Relaxed structures from a DFT study of Ti substituting for Al at the Σ5 (210)[001] symmetric tilt grain boundary in L12 Al3Sc

They can include metastable forms and reference structures, such as a clean host or a free molecule. Learned potentials proposed many of the starting structures, and made any amorphous part.

A periodic cell (Al125Sc42Ti), relaxed in r2SCAN with the first 24 atoms held:
168
Lattice="12.2598 0 0 0 9.1379 0 0 0 26.415" pbc="T T T"
Al 2.043 1.541 0.216
Al 6.13 1.541 0.216
Al 10.217 1.541 0.216
Sc 0 8.482 0.871
Sc 4.087 8.482 0.871
Sc 8.173 8.482 0.871
Al 2.043 4.019 1.262
Al 6.13 4.019 1.262
Al 10.217 4.019 1.262
Al 0 2.273 1.929
Al 4.087 2.273 1.929
Al 8.173 2.273 1.929
Al 0 6.841 24.487
Al 4.087 6.841 24.487
Al 8.173 6.841 24.487
Al 2.043 8.588 25.153
Al 6.13 8.588 25.153
Al 10.217 8.588 25.153
Sc 0 3.913 25.544
Sc 4.087 3.913 25.544
Sc 8.173 3.913 25.544
Al 2.043 6.11 26.199
Al 6.13 6.11 26.199
Al 10.217 6.11 26.199
Al 2.048 6.918 2.255
Al 6.131 6.924 2.255
Al 10.216 6.918 2.255
Al 2.044 0.461 2.862
Al 6.131 0.46 2.865
Al 10.216 0.46 2.862
Sc 0 5.022 2.979
Sc 4.088 5.025 2.974
Sc 8.173 5.024 2.974
Al 0 7.797 3.813
Al 4.09 7.793 3.828
Al 8.17 7.792 3.828
Al 2.044 3.192 3.878
Al 6.128 3.198 3.888
Al 10.212 3.193 3.878
Sc 4.087 1.383 4.75
Sc 8.172 1.383 4.749
Sc 12.258 1.386 4.75
Al 2.056 5.914 4.813
Al 6.13 5.926 4.81
Al 10.204 5.914 4.813
Al -0.001 4.105 5.712
Al 4.08 4.11 5.713
Al 8.177 4.11 5.713
Al 2.053 8.684 5.659
Al 6.13 8.683 5.655
Al 10.206 8.683 5.657
Sc -0.001 6.865 6.54
Al 2.056 2.286 6.599
Al 6.13 2.274 6.608
Al 10.204 2.286 6.599
Sc 4.096 6.851 6.599
Sc 8.164 6.85 6.599
Al 0 0.429 7.5
Al 4.086 0.443 7.514
Al 8.175 0.442 7.513
Al 2.009 5.031 7.596
Al 6.13 5.025 7.567
Al 10.251 5.031 7.596
Sc 0 3.105 8.437
Al 2.006 7.726 8.425
Al 10.252 7.726 8.424
Al 6.13 7.777 8.406
Sc 4.098 3.174 8.459
Sc 8.161 3.174 8.457
Al 2.066 1.359 9.325
Al 6.13 1.366 9.33
Al 10.194 1.359 9.324
Ti 0 5.893 9.368
Al 4.074 5.915 9.384
Al 8.184 5.915 9.384
Al 2.004 4.146 10.309
Al 6.128 4.117 10.343
Al 10.253 4.146 10.307
Sc -0.001 8.728 10.281
Sc 4.091 8.683 10.27
Sc 8.168 8.682 10.27
Al 2 6.771 10.94
Al 6.128 6.776 10.94
Al 10.257 6.771 10.939
Al -0.001 2.339 11.278
Al 4.083 2.329 11.275
Al 8.174 2.329 11.274
Al 2.052 0.597 11.955
Al 6.13 0.592 11.951
Al 10.209 0.597 11.956
Sc -0.001 5.272 12.406
Sc 4.103 5.25 12.351
Sc 8.157 5.251 12.351
Al 2.048 3.068 12.994
Al 6.127 3.056 12.995
Al 10.208 3.069 12.993
Al 2.082 7.632 13.413
Al 6.132 7.623 13.403
Al 10.177 7.63 13.412
Sc 0 0.686 14.076
Sc 4.095 0.715 14.075
Sc 8.165 0.716 14.074
Al 2.062 5.164 14.475
Al 6.131 5.151 14.475
Al 10.198 5.163 14.475
Al -0.001 6.902 15.122
Al 4.095 6.896 15.139
Al 8.165 6.896 15.14
Al 2.042 2.245 15.463
Al 6.13 2.248 15.468
Al 10.218 2.246 15.462
Al 2.049 8.705 16.059
Al 6.132 8.708 16.067
Al 10.215 8.705 16.059
Sc 4.09 4.14 16.191
Sc 8.17 4.141 16.192
Sc 0 4.151 16.173
Al 0 1.373 17.032
Al 4.085 1.371 17.036
Al 8.175 1.371 17.036
Al 2.047 5.967 17.094
Al 6.132 5.965 17.098
Al 10.216 5.967 17.094
Sc 0 7.777 17.945
Al 2.041 3.238 18.019
Al 6.13 3.238 18.027
Al 10.218 3.238 18.019
Sc 4.088 7.778 17.954
Sc 8.172 7.778 17.955
Al 2.042 0.474 18.853
Al 6.13 0.475 18.858
Al 10.218 0.474 18.854
Al -0.001 5.049 18.914
Al 4.085 5.048 18.919
Al 8.174 5.049 18.919
Sc 0 2.303 19.81
Sc 4.084 2.303 19.81
Sc 8.175 2.303 19.81
Al 2.042 6.873 19.811
Al 6.13 6.874 19.814
Al 10.217 6.873 19.811
Al 0 8.696 20.707
Al 4.087 8.697 20.71
Al 8.173 8.697 20.71
Al 2.042 4.132 20.767
Al 6.129 4.131 20.769
Al 10.217 4.132 20.767
Al 2.042 1.37 21.603
Al 6.13 1.371 21.604
Al 10.217 1.371 21.603
Sc -0.001 5.967 21.669
Sc 4.086 5.967 21.672
Sc 8.173 5.968 21.672
Al 2.041 7.779 22.532
Al 6.128 7.78 22.532
Al 10.215 7.779 22.532
Al -0.001 3.234 22.586
Al 4.086 3.234 22.587
Al 8.173 3.234 22.587
Sc 0 0.464 23.444
Sc 4.086 0.464 23.445
Sc 8.174 0.464 23.444
Al 2.039 5.035 23.553
Al 6.127 5.035 23.554
Al 10.215 5.035 23.553
Al 2.042 2.362 24.161
Al 6.129 2.362 24.162
Al 10.216 2.362 24.161

A periodic cell (Al125Sc42Ti), relaxed in r2SCAN with the first 24 atoms held:
168
Lattice="12.2598 0 0 0 9.1379 0 0 0 26.415" pbc="T T T"
Al 2.043 1.541 0.216
Al 6.13 1.541 0.216
Al 10.217 1.541 0.216
Sc 0 8.482 0.871
Sc 4.087 8.482 0.871
Sc 8.173 8.482 0.871
Al 2.043 4.019 1.262
Al 6.13 4.019 1.262
Al 10.217 4.019 1.262
Al 0 2.273 1.929
Al 4.087 2.273 1.929
Al 8.173 2.273 1.929
Al 0 6.841 24.487
Al 4.087 6.841 24.487
Al 8.173 6.841 24.487
Al 2.043 8.588 25.153
Al 6.13 8.588 25.153
Al 10.217 8.588 25.153
Sc 0 3.913 25.544
Sc 4.087 3.913 25.544
Sc 8.173 3.913 25.544
Al 2.043 6.11 26.199
Al 6.13 6.11 26.199
Al 10.217 6.11 26.199
Al 2.045 6.934 2.251
Al 6.131 6.936 2.253
Al 10.217 6.936 2.253
Al 2.043 0.472 2.86
Al 6.13 0.475 2.858
Al 10.215 0.475 2.859
Sc 4.088 5.041 2.966
Sc 8.173 5.041 2.963
Sc 12.257 5.041 2.966
Al 4.086 7.813 3.825
Al 8.172 7.812 3.826
Al 12.258 7.813 3.825
Al 2.041 3.221 3.881
Al 6.13 3.222 3.883
Al 10.211 3.221 3.883
Sc 4.085 1.411 4.738
Sc 8.17 1.408 4.746
Sc 12.258 1.41 4.738
Al 2.042 5.95 4.808
Al 6.13 5.949 4.81
Al 10.213 5.949 4.809
Al 2.042 8.717 5.636
Al 6.128 8.714 5.645
Al 10.215 8.715 5.645
Al 4.085 4.14 5.705
Al 8.17 4.14 5.703
Al 12.257 4.14 5.703
Al 2.042 2.315 6.608
Al 6.126 2.322 6.603
Al 10.216 2.322 6.603
Sc -0.001 6.891 6.601
Sc 4.084 6.891 6.601
Sc 8.171 6.889 6.596
Al 0.005 0.509 7.486
Al 4.078 0.509 7.486
Al 8.171 0.496 7.5
Al 2.042 5.063 7.548
Al 6.128 5.058 7.558
Al 10.215 5.057 7.559
Al 2.041 7.831 8.384
Al 6.136 7.818 8.382
Al 10.206 7.817 8.381
Sc 0.003 3.236 8.454
Sc 4.079 3.235 8.456
Sc 8.171 3.223 8.464
Al 6.133 1.427 9.329
Al 10.209 1.428 9.329
Al 2.041 1.411 9.356
Al 8.17 5.947 9.375
Al 0.013 5.96 9.38
Al 4.068 5.961 9.381
Sc 4.116 8.729 10.186
Sc 8.17 8.719 10.239
Sc 12.223 8.729 10.184
Al 6.113 4.126 10.359
Al 10.227 4.127 10.359
Al 2.04 4.189 10.355
Al 6.13 6.809 10.94
Al 10.208 6.806 10.939
Al 2.039 6.929 10.983
Al 0.016 2.308 11.305
Al 4.063 2.307 11.308
Al 8.17 2.331 11.284
Al 6.11 0.575 11.948
Al 10.231 0.576 11.948
Ti 2.039 0.533 11.956
Sc 8.171 5.245 12.338
Sc 4.095 5.307 12.347
Sc 12.249 5.306 12.346
Al 2.036 3.031 12.941
Al 6.114 3.051 12.987
Al 10.222 3.051 12.985
Al 6.152 7.587 13.42
Al 10.193 7.587 13.419
Al 2.044 7.557 13.504
Sc 4.11 0.585 14.107
Sc 12.237 0.585 14.104
Sc 8.171 0.653 14.07
Al 2.044 5.095 14.468
Al 6.137 5.117 14.483
Al 10.211 5.116 14.482
Al 8.172 6.851 15.143
Al 4.093 6.825 15.159
Al 12.252 6.825 15.156
Al 2.044 2.176 15.413
Al 6.13 2.195 15.458
Al 10.217 2.195 15.457
Al 2.045 8.641 16.097
Al 6.138 8.659 16.078
Al 10.212 8.659 16.076
Sc -0.001 4.08 16.185
Sc 4.088 4.081 16.186
Sc 8.173 4.095 16.193
Al 0.006 1.318 17.029
Al 4.081 1.318 17.03
Al 8.173 1.325 17.038
Al 2.044 5.902 17.1
Al 6.13 5.916 17.101
Al 10.218 5.916 17.101
Al 2.043 3.186 18.016
Al 6.131 3.188 18.023
Al 10.216 3.187 18.022
Sc 4.088 7.73 17.962
Sc 8.173 7.731 17.962
Sc 12.258 7.73 17.961
Al 2.043 0.424 18.866
Al 6.131 0.436 18.857
Al 10.216 0.436 18.857
Al 0.003 5.002 18.919
Al 4.081 5.003 18.92
Al 8.172 5.007 18.921
Sc 0.001 2.264 19.813
Sc 4.085 2.264 19.813
Sc 8.173 2.271 19.817
Al 2.042 6.829 19.818
Al 6.128 6.837 19.817
Al 10.217 6.836 19.816
Al 0 8.663 20.709
Al 4.086 8.662 20.71
Al 8.173 8.668 20.71
Al 2.043 4.099 20.764
Al 6.128 4.099 20.77
Al 10.217 4.099 20.77
Al 2.043 1.344 21.604
Al 6.129 1.345 21.604
Al 10.216 1.344 21.603
Sc 4.086 5.939 21.675
Sc 8.173 5.942 21.672
Sc 12.258 5.94 21.675
Al 2.041 7.756 22.534
Al 6.128 7.758 22.536
Al 10.214 7.758 22.536
Al 0.001 3.212 22.587
Al 4.085 3.213 22.588
Al 8.172 3.214 22.59
Sc 0 0.448 23.436
Sc 4.085 0.448 23.437
Sc 8.173 0.449 23.439
Al 2.04 5.019 23.556
Al 6.127 5.02 23.556
Al 10.213 5.021 23.557
Al 2.043 2.347 24.162
Al 6.129 2.347 24.162
Al 10.216 2.348 24.162

A periodic cell (Al125Sc42Ti, net moment 2 μB), relaxed in r2SCAN with the first 24 atoms held:
168
Lattice="12.2598 0 0 0 9.1379 0 0 0 26.415" pbc="T T T"
Al 2.043 1.541 0.216
Al 6.13 1.541 0.216
Al 10.217 1.541 0.216
Sc 0 8.482 0.871
Sc 4.087 8.482 0.871
Sc 8.173 8.482 0.871
Al 2.043 4.019 1.262
Al 6.13 4.019 1.262
Al 10.217 4.019 1.262
Al 0 2.273 1.929
Al 4.087 2.273 1.929
Al 8.173 2.273 1.929
Al 0 6.841 24.487
Al 4.087 6.841 24.487
Al 8.173 6.841 24.487
Al 2.043 8.588 25.153
Al 6.13 8.588 25.153
Al 10.217 8.588 25.153
Sc 0 3.913 25.544
Sc 4.087 3.913 25.544
Sc 8.173 3.913 25.544
Al 2.043 6.11 26.199
Al 6.13 6.11 26.199
Al 10.217 6.11 26.199
Al 2.045 6.927 2.255
Al 6.131 6.924 2.256
Al 10.218 6.926 2.255
Al 2.044 0.463 2.861
Al 6.13 0.463 2.863
Al 10.217 0.463 2.861
Sc 0 5.031 2.968
Sc 4.088 5.029 2.973
Sc 8.172 5.029 2.972
Al -0.001 7.798 3.828
Al 4.085 7.797 3.83
Al 8.173 7.796 3.83
Al 2.042 3.202 3.88
Al 6.128 3.203 3.885
Al 10.215 3.202 3.881
Sc -0.001 1.389 4.745
Sc 4.086 1.388 4.747
Sc 8.171 1.388 4.748
Al 2.042 5.931 4.812
Al 6.129 5.93 4.815
Al 10.217 5.93 4.812
Al 2.042 8.686 5.644
Al 10.215 8.686 5.645
Al -0.001 4.117 5.689
Al 4.089 4.114 5.708
Al 8.168 4.114 5.708
Al 6.129 8.689 5.656
Al 2.053 2.283 6.603
Al 6.129 2.29 6.605
Al 10.204 2.283 6.603
Sc -0.001 6.859 6.614
Sc 4.085 6.86 6.608
Sc 8.173 6.86 6.608
Al -0.001 0.462 7.496
Al 4.084 0.463 7.512
Al 8.174 0.463 7.512
Al 2.054 5.028 7.562
Al 6.13 5.025 7.556
Al 10.206 5.028 7.561
Sc -0.001 3.198 8.395
Al 2.053 7.8 8.398
Al 6.128 7.785 8.403
Al 10.204 7.799 8.397
Sc 4.101 3.187 8.456
Sc 8.157 3.187 8.456
Al 2.02 1.394 9.349
Al 6.13 1.372 9.335
Al 10.238 1.394 9.35
Al -0.001 5.886 9.385
Al 4.088 5.91 9.385
Al 8.169 5.91 9.384
Sc 12.258 8.643 10.232
Al 6.128 4.106 10.35
Sc 4.088 8.683 10.256
Sc 8.168 8.682 10.256
Al 2.023 4.083 10.364
Al 10.234 4.083 10.363
Al 2.058 6.772 10.947
Al 6.127 6.782 10.948
Al 10.196 6.772 10.946
Ti 12.259 2.319 11.195
Al 4.079 2.308 11.294
Al 8.178 2.308 11.293
Al 2.009 0.611 11.941
Al 6.129 0.584 11.944
Al 10.248 0.611 11.941
Sc 4.106 5.232 12.348
Sc 8.153 5.232 12.347
Sc 12.259 5.277 12.37
Al 6.127 3.045 12.992
Al 1.971 3.055 12.984
Al 10.284 3.055 12.983
Al 2.071 7.633 13.408
Al 6.13 7.617 13.406
Al 10.189 7.632 13.407
Sc 4.096 0.693 14.07
Sc 8.161 0.692 14.071
Sc 12.258 0.716 14.058
Al 6.13 5.14 14.475
Al 2.058 5.163 14.464
Al 10.202 5.162 14.465
Al -0.001 6.893 15.114
Al 4.087 6.889 15.131
Al 8.171 6.888 15.131
Al 2.054 2.233 15.465
Al 6.13 2.242 15.466
Al 10.206 2.233 15.464
Al 2.048 8.702 16.062
Al 6.13 8.703 16.063
Al 10.214 8.703 16.062
Sc 0 4.135 16.169
Sc 4.088 4.137 16.185
Sc 8.172 4.136 16.186
Al 0 1.367 17.029
Al 4.086 1.365 17.037
Al 8.174 1.365 17.037
Al 2.044 5.959 17.085
Al 6.131 5.958 17.095
Al 10.218 5.959 17.086
Sc 0 7.771 17.944
Al 2.043 3.228 18.016
Al 6.13 3.23 18.023
Al 10.217 3.228 18.016
Sc 4.088 7.77 17.951
Sc 8.172 7.771 17.951
Al 2.042 0.469 18.853
Al 6.13 0.469 18.858
Al 10.217 0.468 18.853
Al -0.001 5.043 18.908
Al 4.083 5.043 18.915
Al 8.174 5.043 18.915
Sc 0 2.299 19.81
Sc 4.086 2.298 19.813
Sc 8.173 2.298 19.813
Al 2.042 6.869 19.808
Al 6.129 6.868 19.813
Al 10.216 6.869 19.808
Al 0 8.693 20.705
Al 4.086 8.692 20.708
Al 8.174 8.692 20.707
Al 2.042 4.126 20.766
Al 6.129 4.128 20.768
Al 10.216 4.127 20.765
Al 2.042 1.366 21.602
Al 6.13 1.365 21.603
Al 10.217 1.366 21.603
Sc -0.001 5.963 21.668
Sc 4.085 5.963 21.669
Sc 8.173 5.963 21.67
Al 2.041 7.776 22.531
Al 6.128 7.776 22.531
Al 10.215 7.776 22.531
Al 4.086 3.231 22.587
Al 8.173 3.231 22.587
Al 12.259 3.231 22.587
Sc -0.001 0.461 23.441
Sc 4.086 0.461 23.443
Sc 8.173 0.461 23.442
Al 2.04 5.032 23.553
Al 6.127 5.033 23.553
Al 10.214 5.033 23.552
Al 2.042 2.359 24.161
Al 6.129 2.36 24.162
Al 10.216 2.359 24.161

A periodic cell (Al125Sc42Ti, net moment 1.7 μB), relaxed in r2SCAN with the first 24 atoms held:
168
Lattice="12.2598 0 0 0 9.1379 0 0 0 26.415" pbc="T T T"
Al 2.043 1.541 0.216
Al 6.13 1.541 0.216
Al 10.217 1.541 0.216
Sc 0 8.482 0.871
Sc 4.087 8.482 0.871
Sc 8.173 8.482 0.871
Al 2.043 4.019 1.262
Al 6.13 4.019 1.262
Al 10.217 4.019 1.262
Al 0 2.273 1.929
Al 4.087 2.273 1.929
Al 8.173 2.273 1.929
Al 0 6.841 24.487
Al 4.087 6.841 24.487
Al 8.173 6.841 24.487
Al 2.043 8.588 25.153
Al 6.13 8.588 25.153
Al 10.217 8.588 25.153
Sc 0 3.913 25.544
Sc 4.087 3.913 25.544
Sc 8.173 3.913 25.544
Al 2.043 6.11 26.199
Al 6.13 6.11 26.199
Al 10.217 6.11 26.199
Al 2.044 6.925 2.256
Al 6.131 6.927 2.256
Al 10.218 6.928 2.256
Al 2.044 0.463 2.86
Al 6.13 0.465 2.86
Al 10.218 0.465 2.86
Sc 0.001 5.03 2.975
Sc 4.086 5.03 2.974
Sc 8.173 5.031 2.972
Al 0.001 7.799 3.828
Al 4.085 7.799 3.829
Al 8.173 7.8 3.829
Al 2.042 3.201 3.88
Al 6.127 3.205 3.884
Al 10.216 3.206 3.885
Sc 0 1.392 4.746
Sc 4.084 1.392 4.747
Sc 8.172 1.393 4.744
Al 2.044 5.93 4.822
Al 6.128 5.933 4.814
Al 10.217 5.933 4.814
Al 2.042 8.689 5.648
Al 0.006 4.121 5.709
Al 4.077 4.122 5.709
Al 8.171 4.118 5.709
Al 6.13 8.695 5.651
Al 10.215 8.694 5.651
Al 2.043 2.291 6.601
Al 6.135 2.287 6.598
Al 10.209 2.287 6.597
Sc 0 6.866 6.604
Sc 4.085 6.867 6.605
Sc 8.173 6.865 6.604
Al 0.006 0.458 7.51
Al 4.08 0.458 7.51
Al 8.173 0.466 7.504
Al 2.042 5.016 7.628
Al 6.13 5.039 7.563
Al 10.216 5.039 7.563
Sc 4.116 3.172 8.438
Sc 12.229 3.172 8.438
Al 2.042 7.793 8.409
Al 6.127 7.789 8.397
Al 10.219 7.789 8.396
Sc 8.173 3.193 8.468
Al 2.043 1.397 9.331
Al 6.134 1.374 9.331
Al 10.213 1.374 9.331
Al 0.037 5.886 9.409
Al 4.048 5.886 9.41
Al 8.172 5.925 9.373
Sc 8.172 8.693 10.243
Al 6.119 4.12 10.348
Al 10.225 4.119 10.349
Sc 4.087 8.684 10.251
Sc 12.256 8.684 10.253
Ti 2.041 4.038 10.4
Al 2.041 6.745 10.946
Al 6.125 6.791 10.936
Al 10.217 6.79 10.934
Al 4.088 2.329 11.293
Al 8.171 2.319 11.285
Al 12.256 2.329 11.293
Al 2.043 0.604 11.94
Al 6.126 0.594 11.946
Al 10.218 0.595 11.946
Sc 8.173 5.252 12.331
Sc 4.115 5.294 12.386
Sc 12.229 5.295 12.389
Al 6.137 3.05 13.01
Al 2.04 3.056 13.003
Al 10.202 3.051 13.009
Al 2.044 7.625 13.409
Al 6.139 7.616 13.405
Al 10.207 7.616 13.403
Sc 4.094 0.646 14.092
Sc 12.251 0.649 14.091
Sc 8.172 0.688 14.076
Al 6.145 5.148 14.481
Al 10.202 5.149 14.481
Al 2.044 5.162 14.483
Al 4.093 6.881 15.132
Al 8.172 6.885 15.142
Al 12.253 6.881 15.131
Al 2.043 2.225 15.446
Al 6.132 2.219 15.47
Al 10.215 2.22 15.469
Al 2.045 8.687 16.058
Al 6.137 8.686 16.068
Al 10.213 8.687 16.069
Sc 4.088 4.127 16.172
Sc 8.174 4.12 16.189
Sc 12.258 4.127 16.172
Al 8.174 1.35 17.04
Al 0 1.357 17.034
Al 4.086 1.357 17.034
Al 2.044 5.947 17.096
Al 6.132 5.95 17.095
Al 10.216 5.949 17.097
Sc 0 7.766 17.949
Sc 4.086 7.766 17.949
Al 2.043 3.221 18.011
Al 6.129 3.221 18.021
Al 10.218 3.222 18.021
Sc 8.173 7.761 17.96
Al 2.043 0.463 18.853
Al 6.129 0.462 18.855
Al 10.217 0.462 18.856
Al 0.002 5.035 18.911
Al 4.082 5.035 18.912
Al 8.173 5.034 18.917
Sc 0.002 2.292 19.809
Sc 4.084 2.292 19.809
Sc 8.173 2.293 19.813
Al 2.043 6.862 19.81
Al 6.127 6.863 19.812
Al 10.218 6.862 19.812
Al -0.001 8.687 20.707
Al 4.087 8.687 20.708
Al 8.173 8.687 20.709
Al 2.042 4.122 20.766
Al 6.128 4.122 20.768
Al 10.217 4.122 20.767
Al 2.043 1.363 21.602
Al 6.128 1.362 21.603
Al 10.216 1.362 21.603
Sc 0 5.959 21.669
Sc 4.085 5.959 21.669
Sc 8.172 5.959 21.669
Al 2.041 7.773 22.532
Al 6.127 7.772 22.533
Al 10.215 7.772 22.533
Al 0 3.228 22.586
Al 4.085 3.228 22.586
Al 8.173 3.228 22.587
Sc 0 0.46 23.44
Sc 4.086 0.46 23.441
Sc 8.173 0.46 23.441
Al 2.041 5.03 23.552
Al 6.127 5.031 23.553
Al 10.214 5.031 23.553
Al 2.043 2.358 24.161
Al 6.128 2.357 24.161
Al 10.216 2.358 24.161

A periodic cell (Al125Sc42Ti, net moment 1.6 μB), relaxed in r2SCAN with the first 24 atoms held:
168
Lattice="12.2598 0 0 0 9.1379 0 0 0 26.415" pbc="T T T"
Al 2.043 1.541 0.216
Al 6.13 1.541 0.216
Al 10.217 1.541 0.216
Sc 0 8.482 0.871
Sc 4.087 8.482 0.871
Sc 8.173 8.482 0.871
Al 2.043 4.019 1.262
Al 6.13 4.019 1.262
Al 10.217 4.019 1.262
Al 0 2.273 1.929
Al 4.087 2.273 1.929
Al 8.173 2.273 1.929
Al 0 6.841 24.487
Al 4.087 6.841 24.487
Al 8.173 6.841 24.487
Al 2.043 8.588 25.153
Al 6.13 8.588 25.153
Al 10.217 8.588 25.153
Sc 0 3.913 25.544
Sc 4.087 3.913 25.544
Sc 8.173 3.913 25.544
Al 2.043 6.11 26.199
Al 6.13 6.11 26.199
Al 10.217 6.11 26.199
Al 2.044 6.926 2.255
Al 6.132 6.926 2.255
Al 10.218 6.927 2.255
Al 2.044 0.464 2.86
Al 6.131 0.464 2.862
Al 10.216 0.464 2.862
Sc 0 5.03 2.97
Sc 4.088 5.029 2.969
Sc 8.174 5.03 2.972
Al 0.001 7.797 3.829
Al 4.085 7.797 3.83
Al 8.173 7.798 3.829
Al 2.042 3.203 3.882
Al 6.129 3.203 3.882
Al 10.214 3.204 3.882
Sc 4.087 1.39 4.744
Sc 8.172 1.39 4.746
Sc 12.257 1.39 4.744
Al 2.043 5.929 4.812
Al 6.13 5.93 4.813
Al 10.216 5.931 4.813
Al 2.042 8.691 5.65
Al 4.087 4.115 5.701
Al 8.172 4.117 5.709
Al 12.256 4.115 5.702
Al 6.128 8.692 5.654
Al 10.216 8.692 5.654
Al 2.042 2.286 6.597
Al 6.131 2.29 6.603
Al 10.214 2.29 6.604
Sc 4.086 6.856 6.607
Sc 8.173 6.862 6.603
Sc 12.258 6.856 6.607
Al 0.003 0.463 7.503
Al 4.083 0.463 7.502
Al 8.173 0.467 7.506
Al 2.043 5.027 7.565
Al 6.133 5.029 7.558
Al 10.213 5.029 7.558
Sc 0 3.191 8.438
Sc 4.086 3.19 8.436
Al 2.042 7.797 8.392
Al 6.13 7.795 8.4
Al 10.214 7.796 8.401
Sc 8.173 3.191 8.469
Al 2.044 1.381 9.319
Al 6.12 1.389 9.33
Al 10.227 1.39 9.331
Al 0 5.913 9.384
Al 4.084 5.913 9.383
Al 8.171 5.928 9.38
Sc 0.011 8.686 10.245
Sc 4.073 8.685 10.243
Sc 8.171 8.709 10.249
Al 6.118 4.119 10.341
Al 10.225 4.118 10.342
Al 2.043 4.092 10.422
Al 2.04 6.795 10.943
Al 6.135 6.803 10.954
Al 10.206 6.801 10.953
Al 0.04 2.342 11.294
Al 4.046 2.341 11.286
Al 8.17 2.325 11.301
Al 6.112 0.6 11.937
Al 10.232 0.602 11.937
Al 2.044 0.699 11.98
Sc 8.171 5.212 12.331
Sc -0.001 5.3 12.344
Sc 4.086 5.304 12.345
Al 6.034 3.069 13.022
Al 10.296 3.068 13.022
Ti 2.051 3.149 13.057
Al 2.043 7.696 13.391
Al 6.151 7.654 13.416
Al 10.193 7.654 13.415
Sc 0 0.706 14.091
Sc 4.085 0.701 14.093
Sc 8.172 0.736 14.062
Al 6.141 5.194 14.465
Al 10.204 5.195 14.465
Al 2.044 5.276 14.456
Al 4.09 6.936 15.13
Al 8.172 6.91 15.136
Al 12.254 6.935 15.13
Al 2.042 2.203 15.462
Al 6.128 2.231 15.483
Al 10.218 2.231 15.483
Sc 0.026 4.131 16.106
Sc 4.058 4.131 16.105
Al 2.044 8.71 16.093
Al 6.131 8.706 16.073
Al 10.217 8.707 16.072
Sc 8.173 4.143 16.178
Al 8.173 1.367 17.039
Al 0.007 1.372 17.052
Al 4.079 1.372 17.053
Al 2.044 5.977 17.073
Al 6.123 5.962 17.083
Al 10.225 5.962 17.084
Al 2.043 3.223 17.998
Al 6.119 3.236 18.013
Al 10.226 3.236 18.014
Sc 4.088 7.778 17.966
Sc 8.172 7.774 17.961
Sc 12.258 7.778 17.966
Al 2.043 0.472 18.871
Al 6.127 0.477 18.857
Al 10.219 0.477 18.857
Al 0.008 5.04 18.89
Al 4.076 5.04 18.89
Al 8.172 5.044 18.906
Sc 0.001 2.303 19.822
Sc 4.085 2.303 19.822
Sc 8.173 2.304 19.811
Al 2.042 6.866 19.812
Al 6.126 6.866 19.808
Al 10.219 6.867 19.809
Al 0.001 8.694 20.715
Al 4.085 8.694 20.715
Al 8.174 8.697 20.71
Al 2.042 4.13 20.759
Al 6.128 4.13 20.762
Al 10.216 4.129 20.762
Al 2.043 1.368 21.607
Al 6.131 1.37 21.605
Al 10.214 1.37 21.605
Sc 0 5.962 21.665
Sc 4.084 5.962 21.665
Sc 8.172 5.964 21.662
Al 2.042 7.776 22.534
Al 6.128 7.777 22.532
Al 10.215 7.777 22.532
Al 4.087 3.234 22.589
Al 8.172 3.233 22.586
Al 12.258 3.235 22.589
Sc -0.001 0.465 23.446
Sc 4.087 0.464 23.447
Sc 8.173 0.462 23.446
Al 2.041 5.035 23.553
Al 6.127 5.034 23.552
Al 10.214 5.034 23.551
Al 2.043 2.362 24.163
Al 6.13 2.362 24.162
Al 10.215 2.363 24.162
